Relaxed point defects in Ti2SiC (P63/mmc)

Each is one defect in a periodic cell, named by the atoms that it adds and removes. Nearby atoms may have rearranged, and its site needn't be the most stable one. Unless it was free, the lattice is the bulk crystal's, which may come from another functional.

One interstitial C atom (C19Si18Ti36), relaxed in r2SCAN with the lattice free:
73
Lattice="4.5878 7.9464 0 4.5879 -7.9464 0 0 0 -12.814" pbc="T T T"
C 4.589 -2.653 -12.804
C 3.062 -0.006 -12.804
C 6.117 -0.006 -12.804
C 1.541 2.649 -12.809
C 7.638 2.649 -12.809
C 4.589 7.929 -12.809
Ti 4.589 -4.419 -11.644
Ti 3.058 -1.773 -11.641
Ti 6.121 -1.773 -11.641
Ti 1.532 0.877 -11.644
Ti 4.589 0.88 -11.641
Ti 7.647 0.877 -11.644
Ti 3.065 3.529 -11.649
Ti 6.113 3.529 -11.649
Ti 4.589 6.169 -11.649
Si 4.589 -6.186 -9.615
Si 3.042 -3.549 -9.615
Si 6.137 -3.549 -9.615
Si 1.512 -0.899 -9.615
Si 4.589 -0.889 -9.615
Si 7.667 -0.899 -9.615
Si 3.06 1.782 -9.615
Si 6.119 1.782 -9.615
Si 4.589 4.409 -9.615
Ti 4.589 -4.419 -7.586
Ti 3.058 -1.773 -7.589
Ti 6.121 -1.773 -7.589
Ti 1.532 0.877 -7.586
Ti 4.589 0.88 -7.589
Ti 7.647 0.877 -7.586
Ti 3.065 3.529 -7.58
Ti 6.113 3.529 -7.58
Ti 4.589 6.169 -7.58
C 4.589 -2.653 -6.426
C 3.062 -0.006 -6.426
C 6.117 -0.006 -6.426
C 1.541 2.649 -6.421
C 4.589 2.647 -6.405
C 7.638 2.649 -6.421
C 3.064 5.29 -6.405
C 6.115 5.29 -6.405
C 4.589 7.929 -6.421
Ti 3.064 -3.529 -5.255
Ti 6.114 -3.529 -5.255
Ti 1.54 -0.889 -5.255
Ti 7.639 -0.889 -5.255
Ti 3.065 1.753 -5.255
Ti 6.114 1.753 -5.255
Ti 4.589 -6.186 -5.238
Ti 4.589 -0.889 -5.242
Ti 4.589 4.409 -5.211
C 4.589 -6.186 -3.208
Si 4.589 -4.321 -3.208
Si 3.064 -1.769 -3.208
Si 6.115 -1.769 -3.208
Si 1.617 0.828 -3.208
Si 7.562 0.828 -3.208
Si 4.589 0.873 -3.208
Si 2.985 3.483 -3.208
Si 6.194 3.483 -3.208
Si 4.589 6.262 -3.208
Ti 4.589 -6.186 -1.177
Ti 3.064 -3.529 -1.161
Ti 6.114 -3.529 -1.161
Ti 1.54 -0.889 -1.161
Ti 4.589 -0.889 -1.173
Ti 7.639 -0.889 -1.161
Ti 3.065 1.753 -1.161
Ti 6.114 1.753 -1.161
Ti 4.589 4.409 -1.204
C 4.589 2.647 -0.011
C 3.064 5.29 -0.011
C 6.115 5.29 -0.011
